Relaxed point defects in ZnO2 (Pa-3)

Each is one defect in a periodic cell, named by the atoms that it adds and removes. Nearby atoms may have rearranged, and its site needn't be the most stable one. Unless it was free, the lattice is the bulk crystal's, which may come from another functional.

One Zn vacancy (O64Zn31, charge -2), relaxed in r2SCAN:
95
Lattice="9.7453 0 0 0 9.7453 0 0 0 9.7453" pbc="T T T"
Zn 2.384 2.379 0
Zn 2.378 7.368 0.004
O 4.452 2.025 0.436
O 2.875 4.408 0.422
O 7.712 4.441 0.423
O 9.32 6.817 0.421
O 4.417 6.87 0.422
O 2.926 9.321 0.422
O 7.636 9.287 0.449
O 9.291 2.108 0.454
O 2.022 2.021 2.021
O 6.87 2.017 2.022
O 5.303 4.44 2.011
O 0.436 4.451 2.024
O 2.023 6.868 2.016
O 6.867 6.862 2.012
O 5.301 9.32 2.03
O 0.456 9.29 2.102
Zn 7.369 0.004 2.374
Zn 4.873 2.421 2.43
Zn 9.744 2.384 2.378
Zn 2.431 4.872 2.421
Zn 7.321 4.873 2.426
Zn 4.872 7.317 2.419
Zn 9.74 7.363 2.372
Zn 2.379 9.744 2.383
O 4.41 0.423 2.874
O 9.322 0.421 2.921
O 2.881 2.881 2.881
O 7.73 2.877 2.881
O 4.441 5.303 2.866
O 9.32 5.324 2.871
O 2.881 7.73 2.876
O 7.727 7.722 2.873
O 6.87 0.423 4.416
O 0.423 2.873 4.408
O 5.303 2.867 4.44
O 2.012 5.302 4.441
O 6.875 5.302 4.441
O 0.424 7.71 4.44
O 5.303 7.73 4.439
O 2.025 0.436 4.451
Zn 2.422 2.43 4.872
Zn 7.317 2.42 4.872
Zn 4.871 4.871 4.87
Zn 9.744 4.871 4.87
Zn 2.427 7.322 4.872
Zn 7.323 7.312 4.87
Zn 4.872 9.743 4.87
Zn 9.744 9.743 4.87
O 4.44 2.011 5.302
O 9.32 2.03 5.3
O 2.869 4.44 5.302
O 7.732 4.44 5.302
O 4.441 6.874 5.302
O 9.321 6.868 5.332
O 2.873 9.32 5.323
O 7.718 9.307 5.288
O 0.421 9.32 6.818
O 2.018 2.021 6.868
O 6.864 2.012 6.866
O 0.423 4.417 6.869
O 5.303 4.439 6.873
O 2.013 6.866 6.862
O 6.862 6.86 6.86
O 5.333 9.32 6.867
Zn 4.872 2.425 7.321
Zn 2.42 4.873 7.317
Zn 7.313 4.87 7.322
Zn 4.871 7.321 7.312
Zn 0.005 2.376 7.368
Zn -0.001 7.358 7.361
Zn 2.374 9.739 7.364
Zn 7.364 9.743 7.357
O 9.288 0.451 7.637
O 4.442 0.423 7.711
O 2.876 2.881 7.73
O 7.721 2.873 7.726
O 4.441 5.301 7.729
O 9.307 5.29 7.716
O 2.873 7.727 7.721
O 7.721 7.72 7.72
O 6.818 0.422 9.318
O 2.108 0.456 9.291
O 0.424 2.924 9.32
O 5.325 2.871 9.319
O 2.031 5.3 9.32
O 6.868 5.333 9.32
O 0.452 7.632 9.285
O 5.291 7.716 9.306
Zn 7.365 2.373 9.741
Zn 4.872 4.871 9.742
Zn 9.744 4.87 9.743
Zn 7.359 7.362 9.744
Zn 4.872 9.743 9.743

One Zn vacancy (O64Zn31, charge -4), loosely relaxed in r2SCAN:
95
Lattice="9.7453 0 0 0 9.7453 0 0 0 9.7453" pbc="T T T"
Zn 9.731 4.863 0.003
Zn 2.413 7.351 0.006
Zn 4.876 9.738 0.013
Zn 7.36 2.37 0.054
O 4.431 2.014 0.44
O 2.868 4.396 0.41
O 9.345 6.826 0.402
O 4.44 6.876 0.427
O 2.924 9.321 0.424
O 7.646 9.31 0.439
O 9.302 2.089 0.485
O 7.697 4.461 0.466
O 6.9 6.978 1.858
O 2.019 1.997 2.016
O 6.858 2.004 2.026
O 0.427 4.437 2.012
O 5.207 4.42 1.952
O 2.009 6.881 2.006
O 5.295 9.315 2.04
O 0.475 9.278 2.091
Zn 7.359 0.005 2.379
Zn 4.865 2.442 2.438
Zn 9.738 2.367 2.413
Zn 2.37 4.861 2.421
Zn 9.737 7.347 2.36
Zn 2.404 9.726 2.405
Zn 7.264 4.919 2.513
Zn 4.966 7.232 2.511
O 4.294 5.284 2.745
O 7.755 7.777 2.776
O 4.41 0.446 2.861
O 9.33 0.399 2.907
O 2.868 2.863 2.875
O 7.723 2.876 2.875
O 9.328 5.318 2.87
O 2.892 7.714 2.871
O 6.522 5.663 4.089
O 2.032 0.436 4.448
O 6.895 0.47 4.437
O 0.481 2.791 4.396
O 5.304 2.864 4.446
O 0.433 7.709 4.43
O 1.968 5.283 4.465
O 5.175 7.88 4.463
Zn 4.955 4.929 4.826
Zn 7.277 7.231 4.808
Zn 4.872 0.062 4.886
Zn 2.436 2.443 4.88
Zn 7.375 2.516 4.932
Zn 9.655 4.808 4.918
Zn 2.414 7.309 4.867
Zn 9.743 9.689 4.865
O 9.438 1.9 5.288
O 4.432 2.019 5.315
O 2.911 4.46 5.281
O 9.319 6.875 5.323
O 4.379 6.972 5.328
O 2.859 9.325 5.339
O 7.699 9.265 5.266
O 8.009 4.168 5.576
O 0.426 9.296 6.833
O 2.018 2.026 6.876
O 5.291 4.443 6.872
O 2.021 6.875 6.871
O 6.868 6.863 6.866
O 5.327 9.33 6.886
O 6.844 1.964 6.95
O 0.545 4.418 6.973
Zn 7.373 4.819 7.229
Zn 4.881 2.432 7.337
Zn 9.686 2.433 7.306
Zn 2.467 4.875 7.315
Zn 0.005 7.323 7.35
Zn 4.878 7.324 7.303
Zn 7.371 9.744 7.342
Zn 2.364 9.744 7.359
O 9.294 0.46 7.618
O 4.43 0.426 7.729
O 2.892 2.865 7.741
O 4.438 5.307 7.74
O 2.877 7.738 7.73
O 7.732 7.734 7.713
O 9.391 5.295 7.769
O 7.701 2.775 7.856
O 6.807 0.424 9.313
O 2.101 0.451 9.295
O 0.408 2.909 9.328
O 5.307 2.864 9.333
O 2.03 5.303 9.324
O 6.89 5.308 9.277
O 0.484 7.643 9.276
O 5.285 7.729 9.289
Zn 2.367 2.385 9.742
Zn 4.884 4.877 9.734
Zn 7.381 7.378 9.692

One Zn vacancy (O64Zn31, charge -3, atomic moments summing to 0.9 μB), loosely relaxed in r2SCAN:
95
Lattice="9.7453 0 0 0 9.7453 0 0 0 9.7453" pbc="T T T"
Zn 2.381 2.386 0
Zn 7.367 2.371 0.01
Zn 9.735 4.867 0.003
Zn 2.381 7.366 0.004
Zn 4.873 9.744 0
O 4.444 2.023 0.437
O 2.874 4.41 0.421
O 7.702 4.452 0.447
O 9.328 6.821 0.412
O 4.419 6.878 0.418
O 2.923 9.324 0.421
O 7.632 9.295 0.449
O 9.298 2.096 0.475
O 6.865 6.912 1.947
O 2.022 2.02 2.019
O 6.864 2.007 2.017
O 0.441 4.447 2.018
O 5.259 4.442 1.984
O 2.012 6.878 2.01
O 5.291 9.329 2.031
O 0.458 9.286 2.097
Zn 2.378 0.002 2.388
Zn 7.362 0.001 2.379
Zn -0.001 2.378 2.402
Zn 4.871 2.437 2.433
Zn 2.413 4.876 2.429
Zn 4.887 7.311 2.435
Zn 9.734 7.359 2.366
Zn 7.301 4.884 2.483
O 4.38 5.312 2.813
O 7.728 7.745 2.827
O 4.4 0.44 2.866
O 9.322 0.412 2.917
O 2.878 2.88 2.879
O 7.729 2.866 2.873
O 9.331 5.324 2.866
O 2.875 7.732 2.871
O 6.695 5.481 4.253
O 6.883 0.441 4.428
O 0.456 2.831 4.41
O 5.307 2.857 4.441
O 0.428 7.712 4.436
O 5.244 7.795 4.436
O 2.027 0.438 4.45
O 1.985 5.29 4.457
Zn 7.304 7.246 4.839
Zn 4.874 0.02 4.871
Zn 2.433 2.44 4.877
Zn 7.355 2.466 4.904
Zn 9.679 4.838 4.887
Zn 4.936 4.896 4.853
Zn 2.418 7.312 4.869
Zn 9.742 9.72 4.871
O 4.438 2.009 5.305
O 9.385 1.965 5.307
O 2.897 4.453 5.292
O 4.411 6.918 5.304
O 9.323 6.873 5.329
O 2.867 9.32 5.325
O 7.706 9.273 5.275
O 7.905 4.26 5.469
O 0.426 9.306 6.827
O 2.026 2.024 6.873
O 6.86 1.988 6.909
O 0.481 4.412 6.919
O 5.293 4.438 6.878
O 2.014 6.871 6.866
O 6.861 6.866 6.869
O 5.33 9.323 6.872
Zn 7.37 0 7.346
Zn 4.877 2.428 7.325
Zn 2.436 4.877 7.32
Zn 7.344 4.852 7.251
Zn 4.872 7.319 7.302
Zn 0 2.391 7.359
Zn 9.74 7.338 7.355
Zn 2.372 9.742 7.357
O 9.295 0.451 7.632
O 4.437 0.423 7.714
O 2.887 2.876 7.738
O 4.435 5.303 7.736
O 9.348 5.287 7.744
O 2.873 7.732 7.724
O 7.721 7.729 7.726
O 7.723 2.827 7.785
O 6.813 0.421 9.313
O 2.106 0.458 9.288
O 0.419 2.916 9.332
O 5.318 2.869 9.324
O 2.028 5.303 9.326
O 6.881 5.319 9.293
O 0.458 7.64 9.279
O 5.284 7.725 9.295
Zn 4.88 4.876 9.738
Zn 7.364 7.367 9.734

One O vacancy (O63Zn32, charge -2, atomic moments summing to 1.8 μB), relaxed in r2SCAN:
95
Lattice="9.7453 0 0 0 9.7453 0 0 0 9.7453" pbc="T T T"
Zn 0.006 0.035 0.002
Zn 0.007 4.886 0.002
Zn 7.306 7.348 0.002
Zn 4.863 0.058 0.056
Zn 2.434 7.306 0.055
Zn 2.485 2.44 0.209
O 2.881 4.49 0.405
O 7.762 4.504 0.429
O 4.466 6.848 0.429
O 9.314 6.904 0.433
O 7.759 9.319 0.434
O 9.332 2.047 0.459
O 2.801 9.299 0.512
O 4.297 1.835 0.623
O 6.918 2.017 2.011
O 5.286 4.4 2.007
O 0.374 4.503 2.009
O 1.998 6.841 2.023
O 6.868 6.886 2.012
O 0.422 9.359 1.995
O 5.319 9.281 2.061
O 2.24 2.534 2.33
Zn 7.305 0.012 2.443
Zn 4.881 2.373 2.372
Zn 2.394 4.664 2.427
Zn 7.306 4.865 2.431
Zn 0.027 7.346 2.433
Zn 4.829 7.28 2.436
Zn 2.439 0.16 2.479
Zn 0.193 2.439 2.458
O 9.277 0.474 2.823
O 4.376 5.235 2.845
O 4.459 0.373 2.944
O 7.778 2.875 2.875
O 9.277 5.366 2.875
O 2.856 7.733 2.858
O 7.737 7.744 2.867
O 1.845 0.606 4.273
O 5.255 2.837 4.365
O 2.019 5.28 4.407
O 6.879 5.313 4.427
O 0.433 7.746 4.45
O 5.321 7.68 4.431
O 6.855 0.421 4.463
O 0.373 2.943 4.475
Zn 2.383 2.367 4.836
Zn 7.307 2.436 4.848
Zn 4.87 4.842 4.832
Zn 0.064 0.048 4.861
Zn 9.741 4.909 4.873
Zn 7.309 7.321 4.872
Zn 2.468 7.363 4.871
Zn 4.806 9.704 4.936
O 2.842 4.358 5.247
O 4.418 2.023 5.299
O 9.291 2.051 5.327
O 7.725 4.45 5.296
O 4.49 6.81 5.306
O 9.311 6.891 5.309
O 7.771 9.328 5.291
O 3.032 9.128 5.522
O 5.311 4.475 6.807
O 2.017 2.005 6.907
O 6.927 2.022 6.851
O 0.436 4.46 6.877
O 2.013 6.846 6.915
O 6.893 6.891 6.881
O 0.437 9.321 6.891
O 5.373 9.307 6.94
Zn 7.337 0.02 7.307
Zn 0.053 2.437 7.322
Zn 2.443 4.84 7.31
Zn 7.295 4.866 7.314
Zn 0.02 7.313 7.312
Zn 4.865 7.326 7.309
Zn 2.477 9.742 7.308
Zn 4.883 2.448 7.378
O 7.812 2.879 7.689
O 4.44 5.321 7.67
O 9.316 5.31 7.742
O 7.761 7.749 7.734
O 4.498 0.431 7.777
O 9.32 0.436 7.75
O 2.865 2.871 7.777
O 2.868 7.681 7.807
O 5.512 3.047 9.137
O 2.005 0.427 9.344
O 6.899 0.44 9.325
O 0.487 2.875 9.347
O 1.995 5.33 9.304
O 6.926 5.378 9.307
O 0.425 7.76 9.314
O 5.291 7.768 9.336
Zn 7.288 2.473 9.744
Zn 4.89 4.811 9.694

One O vacancy (O63Zn32, charge -4, atomic moments summing to 1.8 μB), loosely relaxed in r2SCAN:
95
Lattice="9.7453 0 0 0 9.7453 0 0 0 9.7453" pbc="T T T"
Zn 0.027 4.875 0.045
Zn 7.306 7.342 0.01
Zn 4.741 0.012 0.064
Zn 7.256 2.436 0.056
Zn 2.448 7.317 0.07
O 2.854 4.414 0.379
O 7.775 4.463 0.433
O 4.508 6.786 0.442
O 9.306 6.87 0.425
O 7.757 9.319 0.394
O 4.217 1.829 0.599
O 9.433 2.066 0.569
O 2.955 9.096 0.682
O 0.277 9.248 1.916
O 6.793 2.041 2.02
O 0.411 4.442 2.033
O 5.305 4.427 2.027
O 6.887 6.839 2.01
O 1.999 6.782 2.07
O 5.341 9.264 2.078
Zn 7.241 0.044 2.428
Zn 4.613 2.438 2.419
Zn 4.874 7.293 2.438
Zn 9.735 7.309 2.438
Zn 2.442 4.807 2.471
Zn 7.314 4.8 2.451
Zn 2.467 9.612 2.474
Zn 0.503 2.265 2.591
O 9.142 0.395 2.719
O 2.682 2.929 2.726
O 7.717 2.847 2.873
O 4.47 5.323 2.872
O 9.289 5.317 2.869
O 2.868 7.619 2.946
O 7.729 7.713 2.872
O 4.471 0.353 2.954
O 1.588 0.865 3.788
O 5.298 2.858 4.42
O 6.893 5.319 4.449
O 0.425 7.748 4.444
O 6.82 0.413 4.483
O 0.326 3.017 4.496
O 2.013 5.38 4.505
O 5.333 7.688 4.455
Zn 2.46 2.373 4.675
Zn 0.125 0.068 4.77
Zn 7.311 2.423 4.819
Zn 4.868 4.834 4.853
Zn 0.003 4.933 4.894
Zn 7.31 7.342 4.874
Zn 2.488 7.414 4.983
Zn 4.736 9.695 4.956
O 4.443 2.034 5.326
O 9.282 2.069 5.319
O 2.856 4.454 5.312
O 7.732 4.46 5.326
O 4.528 6.799 5.331
O 9.302 6.9 5.314
O 7.775 9.335 5.282
O 2.99 9.167 5.531
O 2.012 2.083 6.743
O 5.332 4.485 6.834
O 0.36 9.328 6.813
O 6.942 2.037 6.855
O 0.428 4.463 6.911
O 6.892 6.886 6.884
O 1.99 6.844 6.957
O 5.388 9.302 6.951
Zn 7.313 0.024 7.307
Zn 0.062 2.429 7.314
Zn 2.453 4.871 7.3
Zn 7.31 4.862 7.337
Zn 0.004 7.335 7.316
Zn 4.843 7.345 7.312
Zn 2.451 9.741 7.266
Zn 4.927 2.438 7.362
O 2.886 2.897 7.637
O 9.256 0.445 7.685
O 7.819 2.866 7.731
O 4.463 5.326 7.701
O 7.754 7.743 7.743
O 4.521 0.433 7.786
O 9.311 5.322 7.767
O 2.864 7.654 7.847
O 1.855 0.583 9.061
O 5.486 3.036 9.143
O 6.851 0.434 9.326
O 2.007 5.323 9.299
O 6.943 5.351 9.321
O 0.424 7.729 9.314
O 5.308 7.713 9.337
O 0.472 2.914 9.36
Zn 2.51 2.372 9.623
Zn 0.071 0.055 9.708
Zn 4.886 4.794 9.734

One O vacancy (O63Zn32, charge -3, atomic moments summing to 0.9 μB), loosely relaxed in r2SCAN:
95
Lattice="9.7453 0 0 0 9.7453 0 0 0 9.7453" pbc="T T T"
Zn 0.001 0.025 0.002
Zn 4.854 0.044 0.04
Zn 2.546 2.452 0.03
Zn 0.028 4.853 0.041
Zn 2.435 7.286 0.037
Zn 7.306 7.325 0.005
Zn 7.255 2.447 0.06
O 2.873 4.479 0.384
O 7.775 4.464 0.427
O 4.464 6.846 0.429
O 9.309 6.87 0.419
O 7.736 9.305 0.409
O 2.791 9.269 0.501
O 4.259 1.803 0.597
O 9.452 2.03 0.575
O 0.298 9.247 1.94
O 6.805 2.031 2.021
O 0.408 4.444 2.029
O 5.299 4.433 2.012
O 1.991 6.816 2.009
O 6.876 6.835 2.002
O 5.298 9.259 2.038
Zn 7.228 0.033 2.438
Zn 4.633 2.439 2.416
Zn 4.878 7.276 2.44
Zn 9.719 7.307 2.437
Zn 2.435 4.808 2.462
Zn 7.316 4.799 2.453
Zn 2.437 9.651 2.506
Zn 0.456 2.273 2.602
O 2.647 2.896 2.623
O 9.142 0.382 2.732
O 4.425 0.339 2.921
O 7.725 2.842 2.875
O 4.454 5.314 2.864
O 9.288 5.323 2.863
O 2.858 7.681 2.859
O 7.71 7.718 2.862
O 1.562 0.912 3.819
O 5.28 2.851 4.409
O 6.887 5.319 4.445
O 5.331 7.682 4.441
O 0.426 7.751 4.443
O 6.821 0.417 4.484
O 0.329 3.026 4.518
O 2.016 5.366 4.48
Zn 2.45 2.391 4.675
Zn 0.124 0.067 4.798
Zn 7.309 2.43 4.83
Zn 4.872 4.833 4.845
Zn 9.738 4.941 4.89
Zn 7.306 7.339 4.872
Zn 2.49 7.391 4.943
Zn 4.744 9.693 4.943
O 4.417 2.037 5.319
O 9.281 2.076 5.337
O 2.845 4.421 5.287
O 7.725 4.459 5.323
O 4.521 6.795 5.316
O 9.303 6.906 5.316
O 7.773 9.339 5.29
O 2.996 9.147 5.478
O 5.321 4.482 6.83
O 2.017 2.01 6.852
O 6.946 2.027 6.87
O 0.428 4.458 6.908
O 2 6.853 6.948
O 6.897 6.892 6.888
O 0.429 9.337 6.865
O 5.392 9.309 6.95
Zn 2.5 9.728 7.227
Zn 7.35 0.023 7.302
Zn 0.058 2.44 7.317
Zn 2.447 4.858 7.289
Zn 7.306 4.86 7.326
Zn 0.012 7.32 7.314
Zn 4.857 7.345 7.3
Zn 4.909 2.44 7.363
O 2.875 2.873 7.718
O 7.819 2.867 7.741
O 4.452 5.329 7.692
O 7.762 7.749 7.744
O 4.509 0.428 7.78
O 9.323 0.444 7.751
O 9.314 5.308 7.777
O 2.867 7.677 7.833
O 5.486 3.036 9.14
O 2.001 0.398 9.326
O 6.889 0.443 9.311
O 1.993 5.321 9.275
O 6.935 5.347 9.316
O 0.422 7.736 9.312
O 5.293 7.758 9.333
O 0.545 2.85 9.387
Zn 4.892 4.808 9.718

One O vacancy (O63Zn32, charge -5, atomic moments summing to 0.9 μB), loosely relaxed in r2SCAN:
95
Lattice="9.7453 0 0 0 9.7453 0 0 0 9.7453" pbc="T T T"
Zn 7.304 7.352 0.019
Zn 7.277 2.433 0.056
Zn 0.019 4.89 0.065
Zn 2.463 7.331 0.088
Zn 4.694 9.739 0.083
O 2.842 4.393 0.372
O 7.767 4.468 0.442
O 4.561 6.711 0.414
O 9.3 6.867 0.434
O 7.779 9.33 0.387
O 4.211 1.84 0.59
O 9.414 2.097 0.594
O 3.1 8.953 0.798
O 0.266 9.247 1.91
O 6.793 2.059 2.021
O 5.303 4.426 2.032
O 6.872 6.853 2.014
O 0.408 4.444 2.051
O 1.977 6.761 2.117
O 5.394 9.294 2.129
Zn 7.263 0.066 2.433
Zn 4.62 2.437 2.411
Zn 7.309 4.816 2.446
Zn 4.801 7.359 2.369
Zn 2.481 9.604 2.429
Zn 2.441 4.816 2.475
Zn 9.737 7.31 2.451
Zn 0.528 2.263 2.587
O 9.15 0.399 2.727
O 2.691 2.947 2.742
O 7.706 2.866 2.881
O 4.471 5.346 2.854
O 9.283 5.314 2.889
O 7.732 7.712 2.874
O 4.512 0.386 2.983
O 2.841 7.572 3.02
O 1.617 0.856 3.76
O 5.306 2.872 4.42
O 5.318 7.698 4.443
O 6.821 0.422 4.49
O 0.319 3.009 4.488
O 6.891 5.324 4.451
O 1.997 5.382 4.516
O 0.41 7.746 4.451
Zn 2.475 2.38 4.665
Zn 0.149 0.073 4.764
Zn 7.313 2.421 4.825
Zn 4.861 4.857 4.828
Zn 0.002 4.924 4.918
Zn 7.299 7.351 4.869
Zn 2.469 7.429 5.007
Zn 4.725 9.692 4.967
O 4.459 2.037 5.322
O 9.292 2.057 5.324
O 2.864 4.475 5.311
O 7.728 4.462 5.328
O 4.521 6.811 5.329
O 9.289 6.895 5.318
O 7.771 9.33 5.275
O 2.974 9.185 5.567
O 2.031 2.159 6.661
O 5.332 4.484 6.813
O 0.318 9.298 6.78
O 6.942 2.034 6.852
O 0.423 4.445 6.929
O 6.893 6.864 6.881
O 1.986 6.841 6.957
O 5.384 9.29 6.951
Zn 2.434 0.02 7.3
Zn 7.292 0.007 7.307
Zn 7.307 4.829 7.347
Zn 2.444 4.878 7.301
Zn 0.002 7.332 7.322
Zn 4.842 7.321 7.31
Zn 0.129 2.346 7.382
Zn 4.932 2.438 7.351
O 9.197 0.408 7.635
O 2.911 2.928 7.584
O 7.841 2.843 7.727
O 4.464 5.312 7.69
O 7.748 7.723 7.742
O 4.533 0.432 7.793
O 9.305 5.322 7.767
O 2.862 7.647 7.851
O 1.724 0.741 8.903
O 5.508 3.022 9.13
O 6.837 0.427 9.338
O 2.011 5.334 9.309
O 6.949 5.351 9.316
O 0.426 7.719 9.321
O 5.331 7.664 9.313
O 0.413 2.975 9.383
Zn 2.503 2.347 9.569
Zn 0.137 0.063 9.692
Zn 4.887 4.751 9.727

One interstitial Zn atom (O64Zn33, charge +2), loosely relaxed in r2SCAN:
97
Lattice="9.7453 0 0 0 9.7453 0 0 0 9.7453" pbc="T T T"
Zn 4.882 0.009 0.006
Zn 7.252 2.481 0.005
Zn 0.005 4.886 0.006
Zn 4.878 4.884 0.004
Zn 7.185 7.178 0.036
Zn 2.506 7.294 0.007
O 4.467 2.017 0.446
O 7.744 4.44 0.444
O 4.467 6.886 0.448
O 9.293 2.154 0.451
O 2.881 4.506 0.455
O 9.293 6.852 0.458
O 2.92 9.306 0.471
O 7.612 9.315 0.47
Zn 0.713 0.718 0.706
O 1.98 1.984 1.977
O 6.907 2.005 2.006
O 0.446 4.468 2.013
O 5.304 4.453 2.009
O 2.007 6.91 2.002
O 6.886 6.882 2.028
O 5.329 9.32 2.016
O 0.453 9.297 2.146
Zn 4.891 2.462 2.441
Zn 7.293 0.012 2.509
Zn 2.44 4.895 2.457
Zn 7.299 4.876 2.454
Zn 0.004 7.253 2.474
Zn 4.885 7.307 2.46
Zn 9.719 2.586 2.589
Zn 2.593 9.721 2.583
O 2.845 2.849 2.845
O 4.505 0.46 2.881
O 9.306 0.475 2.916
O 7.733 2.88 2.88
O 4.44 5.306 2.871
O 9.309 5.297 2.879
O 2.882 7.736 2.877
O 7.759 7.757 2.856
O 5.303 2.876 4.44
O 2.01 5.307 4.45
O 0.448 7.748 4.433
O 2.013 0.45 4.464
O 6.882 0.454 4.468
O 0.456 2.883 4.504
O 6.886 5.319 4.457
O 5.314 7.752 4.452
Zn 0.006 0.009 4.881
Zn 4.882 0.01 4.878
Zn 2.457 2.444 4.89
Zn 7.306 2.467 4.881
Zn 0.007 4.882 4.88
Zn 4.878 4.882 4.877
Zn 2.458 7.301 4.874
Zn 7.303 7.313 4.868
O 4.448 2.014 5.304
O 9.316 2.02 5.329
O 2.873 4.443 5.303
O 7.751 4.458 5.311
O 4.459 6.89 5.314
O 9.308 6.883 5.257
O 2.881 9.313 5.29
O 7.747 9.315 5.296
O 0.461 9.296 6.845
O 2.002 2.007 6.905
O 6.879 2.034 6.883
O 0.448 4.47 6.882
O 5.315 4.461 6.884
O 2.031 6.886 6.878
O 6.919 6.921 6.917
O 5.26 9.31 6.877
Zn 2.477 0.004 7.25
Zn 7.176 0.044 7.186
Zn 0.04 7.192 7.173
Zn 0.007 2.507 7.292
Zn 4.874 2.459 7.298
Zn 2.461 4.885 7.306
Zn 7.309 4.872 7.3
Zn 4.869 7.304 7.308
O 9.311 0.47 7.616
O 4.436 0.448 7.743
O 2.875 2.882 7.732
O 4.453 5.316 7.748
O 9.311 5.302 7.745
O 7.752 2.862 7.757
O 2.858 7.76 7.752
O 7.783 7.789 7.782
Zn 9.086 9.088 9.085
O 2.151 0.452 9.291
O 6.846 0.465 9.293
O 0.471 2.922 9.303
O 5.294 2.883 9.309
O 2.015 5.331 9.317
O 6.877 5.263 9.306
O 0.469 7.619 9.307
O 5.297 7.749 9.309
Zn 2.584 2.589 9.719

One interstitial Zn atom (O64Zn33, charge -2), loosely relaxed in r2SCAN:
97
Lattice="9.7453 0 0 0 9.7453 0 0 0 9.7453" pbc="T T T"
Zn 7.34 7.377 0.002
Zn 4.815 0.011 0.096
Zn 2.483 7.306 0.051
O 9.259 2.125 0.394
O 2.862 4.492 0.394
O 7.793 4.544 0.436
O 4.591 6.723 0.387
O 9.349 6.944 0.439
O 7.776 9.352 0.409
O 3.964 1.702 0.653
Zn 2.272 0.733 0.939
O 3.173 8.831 0.93
O 6.877 2.009 1.972
O 5.318 4.387 1.997
O 0.396 4.478 2.001
O 6.907 6.906 2.007
O 0.49 9.349 1.998
O 1.967 6.747 2.125
O 5.449 9.277 2.152
O 1.794 2.029 2.279
Zn 4.812 2.37 2.258
Zn 4.876 7.294 2.349
Zn 7.372 0.027 2.438
Zn 9.63 2.51 2.426
Zn 2.422 4.807 2.431
Zn 7.299 4.89 2.402
Zn 0.004 7.329 2.436
O 4.454 5.273 2.826
Zn 2.714 9.284 2.838
O 9.34 0.433 2.864
O 2.823 2.881 2.898
O 7.696 2.885 2.857
O 9.292 5.334 2.871
O 7.769 7.744 2.883
O 4.566 0.359 3.012
O 2.912 7.376 3.075
O 6.916 0.434 4.439
O 5.299 2.839 4.365
O 0.4 2.903 4.433
O 1.954 5.277 4.44
O 6.888 5.325 4.405
O 5.28 7.739 4.432
O 0.441 7.75 4.443
O 2.05 0.371 4.478
Zn 7.305 2.448 4.844
Zn 2.458 2.457 4.809
Zn 4.863 4.867 4.793
Zn 9.743 0.024 4.864
Zn 9.715 4.87 4.877
Zn 7.29 7.307 4.873
Zn 4.944 0.011 4.957
Zn 2.413 7.226 5.012
O 4.482 2.014 5.304
O 9.316 2.011 5.281
O 2.861 4.462 5.281
O 7.721 4.458 5.284
O 4.456 6.882 5.328
O 9.314 6.891 5.291
O 7.753 9.294 5.287
O 2.878 9.285 5.407
O 2.005 2.101 6.7
O 5.305 4.564 6.726
O 6.951 2.008 6.798
O 0.37 9.3 6.815
O 0.451 4.491 6.876
O 1.979 6.917 6.938
O 6.893 6.88 6.874
O 5.301 9.306 6.902
Zn 7.251 0.014 7.299
Zn 0.072 2.412 7.324
Zn 4.976 2.5 7.329
Zn 7.256 4.812 7.349
Zn 2.442 4.944 7.257
Zn 4.891 7.31 7.325
Zn 9.705 7.33 7.307
Zn 2.427 0.047 7.371
O 2.917 2.961 7.49
O 9.196 0.427 7.586
O 7.86 2.858 7.61
O 4.427 5.352 7.63
O 9.303 5.341 7.712
O 7.736 7.768 7.719
O 4.458 0.443 7.765
O 2.869 7.771 7.771
O 1.639 0.802 8.936
O 5.57 3.143 9.009
O 6.839 0.434 9.334
O 0.371 3.024 9.308
O 2.013 5.385 9.297
O 7.017 5.444 9.296
O 5.345 7.711 9.309
O 0.456 7.797 9.308
Zn 2.59 2.67 9.383
Zn 9.674 0.079 9.576
Zn 7.228 2.517 9.668
Zn 4.986 4.799 9.667
Zn 9.741 4.956 9.738
